Relaxed structures from a DFT study of Ti substituting for Al at the metastable form of the Σ5 (310)[001] symmetric tilt grain boundary in θ-CuAl2

They can include metastable forms and reference structures, such as a clean host or a free molecule. Learned potentials proposed many of the starting structures, and made any amorphous part.

A slab (Al111Cu56Ti), relaxed in r2SCAN with the first 24 atoms held:
168
Lattice="9.5995 0 0 -2.3999 9.4891 0 0 0 39.15" pbc="T T F"
Al 1.202 6.825 18.48
Al 6.001 6.825 18.48
Al 1.202 3.579 18.765
Al 6.001 3.579 18.765
Cu 0.028 1.049 19.015
Cu 2.376 1.049 19.015
Cu 4.827 1.049 19.015
Cu 7.175 1.049 19.015
Al -1.198 5.928 19.406
Al 3.602 5.928 19.406
Al 3.602 2.924 19.927
Al 8.401 2.924 19.927
Al -1.198 8.62 20.423
Al 3.602 8.62 20.423
Al 1.202 2.212 21.069
Al 6.001 2.212 21.069
Al 3.602 0.432 21.234
Al 8.401 0.432 21.234
Cu 0.023 4.559 21.152
Cu 2.381 4.559 21.152
Cu 4.822 4.559 21.152
Cu 7.181 4.559 21.152
Al 1.202 6.794 21.172
Al 6.001 6.794 21.172
Al -1.211 6.897 6.513
Al 3.588 6.896 6.511
Al 1.189 7.232 7.511
Al 5.987 7.231 7.51
Cu -0.011 5.016 7.654
Cu 2.389 5.016 7.651
Cu 4.789 5.015 7.652
Cu 7.189 5.016 7.651
Al 1.19 2.912 8.122
Al 5.99 2.913 8.121
Al -1.196 8.998 8.101
Al 3.603 8.998 8.101
Al 3.59 3.434 9.229
Al 8.39 3.434 9.231
Al -1.21 6.539 9.285
Al 3.59 6.539 9.285
Cu -0.004 1.215 9.484
Cu 2.391 1.218 9.485
Cu 4.796 1.215 9.484
Cu 7.191 1.218 9.485
Al 1.194 8.523 9.842
Al 5.993 8.522 9.84
Al 1.193 5.284 9.906
Al 5.993 5.284 9.905
Al 1.192 2.848 11.063
Al 5.992 2.847 11.063
Al -1.209 9.164 11.143
Al 3.591 9.164 11.142
Cu -0.007 6.919 11.446
Cu 2.394 6.918 11.447
Cu 4.793 6.919 11.445
Cu 7.193 6.918 11.448
Al 3.595 4.651 11.647
Al 8.396 4.652 11.648
Al 3.595 1.508 11.716
Al 8.395 1.509 11.715
Al 1.194 8.573 12.939
Al 5.994 8.574 12.939
Al 1.191 5.343 13.038
Al 5.991 5.342 13.036
Cu -0.005 3.112 13.311
Cu 2.39 3.115 13.309
Cu 4.795 3.112 13.311
Cu 7.189 3.114 13.31
Al 1.195 0.872 13.553
Al 5.994 0.872 13.552
Al -1.202 7.14 13.666
Al 3.597 7.141 13.666
Al 3.589 1.518 14.884
Al 8.39 1.518 14.884
Al 3.595 4.733 14.897
Al 8.395 4.732 14.898
Cu -0.01 8.789 15.168
Cu 2.403 8.789 15.166
Cu 4.791 8.789 15.167
Cu 7.202 8.789 15.166
Al 6 6.546 15.448
Al 1.2 6.548 15.451
Al 1.2 3.381 15.561
Al 6 3.379 15.561
Al 1.2 0.955 16.746
Al 6 0.955 16.745
Al -1.203 7.306 16.877
Al 3.599 7.306 16.875
Cu -0.005 5.032 17.146
Cu 2.409 5.032 17.15
Cu 4.795 5.032 17.144
Cu 7.208 5.032 17.149
Al 3.607 2.717 17.241
Al 8.406 2.716 17.242
Al 1.201 9.152 17.33
Al 6 9.152 17.33
Al 3.608 2.857 22.686
Al 8.396 2.855 22.686
Al -1.196 6.1 22.709
Al 3.607 6.103 22.698
Cu 0.003 8.317 22.8
Cu 2.401 8.319 22.794
Cu 4.803 8.317 22.8
Cu 7.204 8.316 22.8
Al 1.197 0.983 23.33
Al 5.997 0.982 23.34
Al 1.196 4.272 23.363
Al 5.997 4.269 23.369
Al 3.6 0.335 24.54
Al 8.401 0.335 24.536
Al 1.2 6.73 24.462
Al 6.011 6.726 24.466
Cu -0.003 2.605 24.859
Cu 2.401 2.607 24.86
Cu 4.797 2.606 24.886
Cu 7.197 2.6 24.881
Al -1.209 4.854 25.127
Al 3.602 4.861 25.106
Al -1.201 8.044 25.119
Al 3.603 8.035 25.097
Al 5.991 0.936 26.375
Al 1.202 0.955 26.379
Al 1.2 4.191 26.458
Al 6.001 4.155 26.539
Cu -0.003 6.428 26.745
Cu 2.393 6.429 26.694
Cu 4.812 6.41 26.719
Cu 7.206 6.415 26.75
Al 1.165 8.679 26.972
Al 6.027 8.658 26.953
Al 3.595 2.337 27.09
Al 8.397 2.322 27.079
Al 3.591 8.026 28.215
Al -1.183 4.747 28.284
Al 3.61 4.783 28.275
Al -1.201 7.981 28.42
Cu 0.006 0.711 28.614
Cu 2.376 0.736 28.616
Cu 4.794 0.712 28.62
Cu 7.189 0.678 28.591
Al 1.229 2.95 28.835
Al 5.985 2.93 28.935
Al 6.042 6.086 29.003
Al 1.195 6.173 28.993
Al 8.365 2.202 30.167
Al 6.083 8.6 30.171
Al 1.053 8.684 30.204
Al 3.613 2.256 30.257
Cu 0.057 4.422 30.481
Cu 2.435 4.542 30.484
Al 3.621 6.776 30.488
Cu 4.822 4.447 30.632
Cu 7.261 4.429 30.6
Al -1.187 6.714 30.816
Al 5.966 0.23 30.885
Ti 1.172 1.144 31.19
Al 6.119 2.708 32.048
Al 6.09 6.081 32.015
Al 0.974 5.923 32.255
Cu 2.348 7.975 32.331
Cu 7.186 8.314 32.33
Cu 4.742 8.04 32.397
Cu -0.048 8.291 32.35
Al 8.181 0.797 32.549
Al 3.704 0.839 32.557
Al -0.671 3.333 32.587
Al 2.123 3.313 32.641
Al 3.563 5.601 32.852

A slab (Al111Cu56Ti), relaxed in r2SCAN with the first 24 atoms held:
168
Lattice="9.5995 0 0 -2.3999 9.4891 0 0 0 39.15" pbc="T T F"
Al 1.202 6.825 18.48
Al 6.001 6.825 18.48
Al 1.202 3.579 18.765
Al 6.001 3.579 18.765
Cu 0.028 1.049 19.015
Cu 2.376 1.049 19.015
Cu 4.827 1.049 19.015
Cu 7.175 1.049 19.015
Al -1.198 5.928 19.406
Al 3.602 5.928 19.406
Al 3.602 2.924 19.927
Al 8.401 2.924 19.927
Al -1.198 8.62 20.423
Al 3.602 8.62 20.423
Al 1.202 2.212 21.069
Al 6.001 2.212 21.069
Al 3.602 0.432 21.234
Al 8.401 0.432 21.234
Cu 0.023 4.559 21.152
Cu 2.381 4.559 21.152
Cu 4.822 4.559 21.152
Cu 7.181 4.559 21.152
Al 1.202 6.794 21.172
Al 6.001 6.794 21.172
Al -1.211 6.896 6.513
Al 3.589 6.896 6.513
Al 1.189 7.231 7.51
Al 5.988 7.231 7.51
Cu -0.01 5.014 7.654
Cu 2.39 5.015 7.651
Cu 4.79 5.014 7.655
Cu 7.19 5.015 7.652
Al 1.19 2.91 8.12
Al 5.989 2.911 8.123
Al -1.197 8.998 8.101
Al 3.602 8.998 8.101
Al 3.589 3.433 9.231
Al 8.391 3.432 9.231
Al -1.209 6.538 9.285
Al 3.591 6.538 9.286
Cu -0.004 1.214 9.484
Cu 2.391 1.217 9.486
Cu 4.795 1.214 9.486
Cu 7.19 1.217 9.486
Al 1.193 8.522 9.842
Al 5.992 8.521 9.841
Al 1.194 5.282 9.907
Al 5.993 5.283 9.907
Al 1.191 2.846 11.063
Al 5.991 2.846 11.063
Al -1.209 9.163 11.143
Al 3.591 9.163 11.144
Cu -0.007 6.918 11.446
Cu 2.393 6.917 11.448
Cu 4.793 6.918 11.446
Cu 7.193 6.918 11.448
Al 3.595 4.651 11.648
Al 8.395 4.65 11.648
Al 3.594 1.508 11.717
Al 8.394 1.509 11.716
Al 1.194 8.573 12.939
Al 5.994 8.573 12.94
Al 1.19 5.342 13.039
Al 5.991 5.342 13.038
Cu -0.006 3.112 13.313
Cu 2.389 3.114 13.31
Cu 4.794 3.113 13.312
Cu 7.189 3.115 13.31
Al 1.195 0.872 13.552
Al 5.994 0.872 13.552
Al -1.202 7.141 13.666
Al 3.597 7.141 13.666
Al 3.59 1.518 14.884
Al 8.389 1.518 14.884
Al 3.595 4.734 14.898
Al 8.394 4.734 14.898
Cu -0.009 8.789 15.168
Cu 2.403 8.79 15.167
Cu 4.79 8.79 15.168
Cu 7.203 8.789 15.166
Al 6.001 6.548 15.45
Al 1.199 6.548 15.451
Al 1.199 3.381 15.561
Al 5.999 3.381 15.561
Al 1.2 0.957 16.745
Al 6.001 0.955 16.746
Al -1.203 7.307 16.878
Al 3.598 7.306 16.876
Cu -0.005 5.031 17.147
Cu 2.408 5.032 17.149
Cu 4.795 5.033 17.145
Cu 7.207 5.033 17.148
Al 3.605 2.718 17.241
Al 8.403 2.717 17.242
Al 1.2 9.153 17.33
Al 6.001 9.153 17.33
Al 8.4 2.85 22.685
Al 3.604 2.857 22.69
Al -1.195 6.089 22.725
Al 3.603 6.096 22.701
Cu 0.003 8.313 22.798
Cu 2.404 8.313 22.791
Cu 4.803 8.313 22.795
Cu 7.203 8.312 22.799
Al 1.202 0.977 23.336
Al 6.002 0.981 23.33
Al 1.198 4.26 23.369
Al 6.001 4.254 23.366
Al 3.602 0.326 24.527
Al 8.403 0.328 24.527
Al 1.186 6.721 24.452
Al 6.018 6.712 24.451
Cu -0.001 2.593 24.876
Cu 2.401 2.59 24.88
Cu 4.801 2.586 24.886
Cu 7.205 2.589 24.882
Al -1.203 4.845 25.145
Al 3.597 4.831 25.107
Al -1.2 8.02 25.116
Al 3.598 8.03 25.092
Al 1.204 0.93 26.395
Al 6.006 0.926 26.381
Al 1.202 4.147 26.513
Al 5.994 4.159 26.502
Cu 2.385 6.399 26.677
Cu 4.808 6.403 26.672
Cu 0.001 6.4 26.763
Cu 7.198 6.407 26.765
Al 1.169 8.646 26.92
Al 6.027 8.654 26.921
Al 3.586 2.349 27.109
Al 8.419 2.339 27.103
Al 3.6 8.016 28.17
Al -1.198 4.749 28.317
Al 3.596 4.792 28.27
Al -1.198 7.896 28.449
Cu 0.001 0.649 28.623
Cu 2.402 0.645 28.616
Cu 4.793 0.69 28.589
Cu 7.208 0.693 28.597
Al 1.188 2.881 28.905
Al 6.007 2.9 28.904
Al 1.197 6.104 29.004
Al 5.992 6.092 28.988
Al 3.606 2.209 30.199
Al 8.392 2.19 30.221
Al 1.219 8.537 30.166
Al 5.984 8.531 30.166
Cu 2.397 4.442 30.49
Cu 4.795 4.438 30.492
Cu -0.002 4.434 30.566
Cu 7.203 4.427 30.559
Ti 3.593 6.864 30.587
Al 1.208 0.296 30.868
Al 6 0.343 30.873
Al -1.197 6.64 30.925
Al 1.278 6.147 31.924
Al 5.923 6.143 31.901
Al 1.234 2.728 32.033
Al 5.969 2.735 32.033
Cu 0.018 8.249 32.415
Cu 7.194 8.219 32.409
Cu 2.391 8.301 32.429
Cu 4.812 8.288 32.423
Al 3.561 0.985 32.626
Al 8.403 3.596 32.648
Al 3.601 3.784 32.599
Al 8.491 0.923 32.651

A slab (Al111Cu56Ti), relaxed in r2SCAN with the first 24 atoms held:
168
Lattice="9.5995 0 0 -2.3999 9.4891 0 0 0 39.15" pbc="T T F"
Al 1.202 6.825 18.48
Al 6.001 6.825 18.48
Al 1.202 3.579 18.765
Al 6.001 3.579 18.765
Cu 0.028 1.049 19.015
Cu 2.376 1.049 19.015
Cu 4.827 1.049 19.015
Cu 7.175 1.049 19.015
Al -1.198 5.928 19.406
Al 3.602 5.928 19.406
Al 3.602 2.924 19.927
Al 8.401 2.924 19.927
Al -1.198 8.62 20.423
Al 3.602 8.62 20.423
Al 1.202 2.212 21.069
Al 6.001 2.212 21.069
Al 3.602 0.432 21.234
Al 8.401 0.432 21.234
Cu 0.023 4.559 21.152
Cu 2.381 4.559 21.152
Cu 4.822 4.559 21.152
Cu 7.181 4.559 21.152
Al 1.202 6.794 21.172
Al 6.001 6.794 21.172
Al -1.215 6.863 6.467
Al 3.586 6.902 6.475
Al 1.173 7.24 7.449
Al 5.998 7.236 7.444
Cu -0.006 4.996 7.611
Cu 2.397 5.048 7.637
Cu 4.772 5.044 7.637
Cu 7.177 4.992 7.607
Al -1.201 8.957 8.075
Al 3.59 8.985 8.065
Al 1.299 2.929 8.175
Al 5.877 2.928 8.177
Al 8.389 3.351 9.073
Al -1.215 6.49 9.25
Al 3.589 6.548 9.281
Cu 0.001 1.173 9.437
Cu 7.186 1.179 9.441
Cu 2.397 1.163 9.477
Cu 4.782 1.168 9.48
Ti 3.587 3.581 9.582
Al 1.201 8.469 9.825
Al 5.981 8.481 9.815
Al 1.208 5.26 9.878
Al 5.967 5.258 9.878
Al 1.187 2.813 11.042
Al 5.995 2.808 11.044
Al -1.215 9.113 11.112
Al 3.593 9.141 11.115
Cu -0.01 6.864 11.426
Cu 7.189 6.874 11.421
Cu 2.376 6.928 11.466
Cu 4.805 6.94 11.458
Al 8.393 4.601 11.566
Al 3.591 1.483 11.714
Al 8.394 1.498 11.663
Al 3.592 4.795 11.942
Al 1.173 8.571 12.932
Al 6.014 8.594 12.918
Al 1.14 5.359 13.102
Al 6.037 5.372 13.106
Cu -0.006 3.109 13.272
Cu 2.376 3.1 13.334
Cu 4.802 3.103 13.337
Cu 7.188 3.116 13.27
Al 1.199 0.861 13.528
Al 5.988 0.872 13.536
Al -1.205 7.143 13.652
Al 3.599 7.153 13.668
Al 3.587 1.508 14.881
Al 8.392 1.532 14.858
Al 3.594 4.734 14.904
Al 8.395 4.723 14.897
Cu -0.011 8.793 15.162
Cu 2.404 8.79 15.156
Cu 4.794 8.8 15.152
Cu 7.202 8.803 15.157
Al 1.2 6.559 15.477
Al 6.001 6.564 15.475
Al 1.183 3.384 15.566
Al 6.015 3.379 15.566
Al 1.2 0.956 16.743
Al 6.002 0.956 16.746
Al -1.204 7.305 16.862
Al 3.599 7.319 16.885
Cu 2.408 5.03 17.148
Cu 4.794 5.03 17.143
Al 3.602 2.711 17.242
Al 8.404 2.714 17.234
Cu -0.006 5.035 17.154
Cu 7.209 5.034 17.154
Al 1.202 9.154 17.327
Al 6 9.152 17.328
Al 3.602 2.857 22.686
Al 8.404 2.855 22.686
Al -1.195 6.095 22.713
Al 3.605 6.098 22.709
Cu 0.003 8.315 22.801
Cu 2.403 8.315 22.8
Cu 4.803 8.315 22.802
Cu 7.203 8.315 22.799
Al 1.202 0.982 23.334
Al 6.001 0.981 23.332
Al 1.199 4.268 23.367
Al 5.999 4.271 23.367
Al 3.602 0.331 24.542
Al 8.403 0.33 24.544
Al 1.203 6.722 24.466
Al 6.005 6.723 24.467
Cu 0.001 2.595 24.872
Cu 2.403 2.598 24.872
Cu 4.801 2.595 24.872
Cu 7.202 2.597 24.87
Al -1.201 4.851 25.121
Al 3.599 4.851 25.117
Al -1.199 8.039 25.107
Al 3.6 8.039 25.106
Al 1.207 0.941 26.385
Al 6.007 0.94 26.384
Al 1.2 4.174 26.49
Al 6 4.174 26.489
Cu 0.001 6.424 26.726
Cu 2.402 6.425 26.728
Cu 4.8 6.423 26.725
Cu 7.202 6.426 26.73
Al 1.2 8.656 26.97
Al 6.001 8.656 26.972
Al 3.605 2.338 27.086
Al 8.405 2.338 27.086
Al -1.196 4.764 28.266
Al 3.603 4.764 28.265
Al -1.193 7.96 28.382
Al 3.606 7.961 28.381
Cu 0.009 0.705 28.61
Cu 2.402 0.706 28.609
Cu 4.808 0.705 28.609
Cu 7.202 0.706 28.61
Al 1.201 2.943 28.883
Al 6.002 2.944 28.882
Al 1.2 6.119 28.973
Al 6 6.118 28.973
Al 1.208 8.57 30.134
Al 6.007 8.569 30.134
Al 3.603 2.262 30.181
Al 8.402 2.262 30.182
Cu -0.003 4.489 30.518
Cu 2.407 4.489 30.516
Cu 4.797 4.489 30.516
Cu 7.207 4.489 30.517
Al -1.198 6.722 30.803
Al 3.601 6.722 30.803
Al 1.205 0.363 30.869
Al 6.005 0.364 30.869
Al 1.206 2.787 32.012
Al 6.006 2.788 32.014
Al 1.203 6.122 31.969
Al 6.002 6.121 31.969
Cu 0.015 8.257 32.36
Cu 2.394 8.255 32.362
Cu 4.814 8.257 32.36
Cu 7.193 8.255 32.361
Al 3.61 0.937 32.57
Al 8.409 0.937 32.57
Al 3.606 3.657 32.633
Al 8.405 3.656 32.634

A slab (Al111Cu56Ti), relaxed in r2SCAN with the first 24 atoms held:
168
Lattice="9.5995 0 0 -2.3999 9.4891 0 0 0 39.15" pbc="T T F"
Al 1.202 6.825 18.48
Al 6.001 6.825 18.48
Al 1.202 3.579 18.765
Al 6.001 3.579 18.765
Cu 0.028 1.049 19.015
Cu 2.376 1.049 19.015
Cu 4.827 1.049 19.015
Cu 7.175 1.049 19.015
Al -1.198 5.928 19.406
Al 3.602 5.928 19.406
Al 3.602 2.924 19.927
Al 8.401 2.924 19.927
Al -1.198 8.62 20.423
Al 3.602 8.62 20.423
Al 1.202 2.212 21.069
Al 6.001 2.212 21.069
Al 3.602 0.432 21.234
Al 8.401 0.432 21.234
Cu 0.023 4.559 21.152
Cu 2.381 4.559 21.152
Cu 4.822 4.559 21.152
Cu 7.181 4.559 21.152
Al 1.202 6.794 21.172
Al 6.001 6.794 21.172
Al -1.213 6.895 6.513
Al 3.587 6.897 6.514
Al 1.186 7.231 7.512
Al 5.987 7.231 7.511
Cu -0.012 5.014 7.654
Cu 2.388 5.015 7.651
Cu 4.788 5.015 7.654
Cu 7.188 5.015 7.651
Al 1.188 2.912 8.122
Al 5.988 2.912 8.123
Al -1.198 8.997 8.102
Al 3.601 8.998 8.103
Al 3.588 3.433 9.23
Al 8.388 3.433 9.23
Al -1.211 6.538 9.286
Al 3.589 6.538 9.286
Cu -0.005 1.214 9.484
Cu 2.389 1.217 9.485
Cu 4.794 1.215 9.485
Cu 7.189 1.217 9.486
Al 1.192 8.522 9.842
Al 5.991 8.522 9.842
Al 1.191 5.283 9.907
Al 5.991 5.283 9.907
Al 1.19 2.846 11.063
Al 5.99 2.846 11.064
Al -1.211 9.163 11.143
Al 3.589 9.163 11.144
Cu -0.009 6.918 11.446
Cu 2.392 6.917 11.448
Cu 4.791 6.918 11.447
Cu 7.191 6.918 11.448
Al 3.594 4.65 11.648
Al 8.393 4.65 11.647
Al 3.594 1.508 11.715
Al 8.393 1.508 11.716
Al 1.193 8.573 12.938
Al 5.992 8.573 12.939
Al 1.189 5.34 13.037
Al 5.989 5.341 13.037
Cu -0.007 3.111 13.313
Cu 2.388 3.113 13.309
Cu 4.793 3.111 13.312
Cu 7.188 3.113 13.31
Al 1.193 0.871 13.552
Al 5.993 0.871 13.553
Al -1.204 7.14 13.666
Al 3.596 7.14 13.666
Al 3.588 1.517 14.883
Al 8.388 1.518 14.886
Al 3.594 4.731 14.898
Al 8.394 4.733 14.898
Cu -0.011 8.788 15.167
Cu 2.401 8.788 15.166
Cu 4.789 8.788 15.168
Cu 7.201 8.789 15.166
Al 1.199 6.546 15.449
Al 5.998 6.547 15.449
Al 1.199 3.38 15.561
Al 5.997 3.38 15.561
Al 1.2 0.954 16.745
Al 6 0.954 16.745
Al -1.203 7.304 16.872
Al 3.595 7.307 16.878
Cu -0.005 5.032 17.146
Cu 2.407 5.032 17.148
Cu 4.794 5.031 17.146
Cu 7.206 5.032 17.148
Al 3.604 2.716 17.239
Al 8.404 2.717 17.244
Al 1.2 9.153 17.329
Al 6 9.152 17.33
Al 3.599 2.85 22.683
Al 8.406 2.857 22.679
Al -1.194 6.102 22.702
Al 3.604 6.096 22.709
Cu 0.004 8.316 22.804
Cu 2.401 8.313 22.804
Cu 4.803 8.315 22.808
Cu 7.202 8.318 22.806
Al 1.199 0.981 23.335
Al 6.005 0.976 23.332
Al 1.203 4.277 23.369
Al 5.997 4.264 23.36
Al 1.202 6.729 24.484
Al 6.006 6.723 24.459
Al 3.604 0.327 24.553
Al 8.404 0.327 24.571
Cu 0.003 2.601 24.86
Cu 2.403 2.596 24.87
Cu 4.803 2.591 24.862
Cu 7.206 2.601 24.854
Al 3.587 4.848 25.114
Al -1.187 4.855 25.106
Al -1.201 8.041 25.11
Al 3.606 8.039 25.11
Al 6.008 0.95 26.379
Al 1.211 0.951 26.383
Al 1.201 4.186 26.489
Al 5.999 4.175 26.468
Cu -0.003 6.444 26.747
Cu 4.798 6.409 26.7
Cu 7.207 6.412 26.701
Cu 2.41 6.443 26.754
Al 6.009 8.632 27.012
Al 1.203 8.664 26.993
Al 3.612 2.332 27.073
Al 8.41 2.322 27.068
Al -1.193 4.738 28.232
Al 3.606 4.751 28.246
Al 3.637 7.949 28.437
Al -1.21 7.961 28.427
Cu 0.021 0.705 28.596
Cu 2.405 0.719 28.609
Cu 4.813 0.704 28.605
Cu 7.206 0.69 28.584
Al 6.008 2.917 28.841
Al 1.204 2.948 28.878
Al 6.008 6.063 28.95
Al 1.198 6.139 28.98
Al 8.415 2.175 30.199
Al 3.593 2.254 30.191
Ti 6.04 8.464 30.237
Al 1.199 8.613 30.155
Cu 7.213 4.403 30.465
Cu -0.009 4.475 30.501
Cu 2.416 4.517 30.506
Cu 4.803 4.451 30.475
Al -1.251 6.688 30.805
Al 3.659 6.701 30.844
Al 6.029 0.282 30.863
Al 1.198 0.426 30.912
Al 5.997 2.717 31.985
Al 1.178 6.112 31.979
Al 1.21 2.87 32.089
Al 6.03 5.855 32.204
Cu 2.386 8.231 32.39
Cu 0.006 8.264 32.35
Al 8.352 0.905 32.523
Cu 4.814 8.126 32.513
Cu 7.203 8.153 32.494
Al 3.647 0.952 32.575
Al 3.653 3.743 32.638
Al 8.359 3.752 32.669
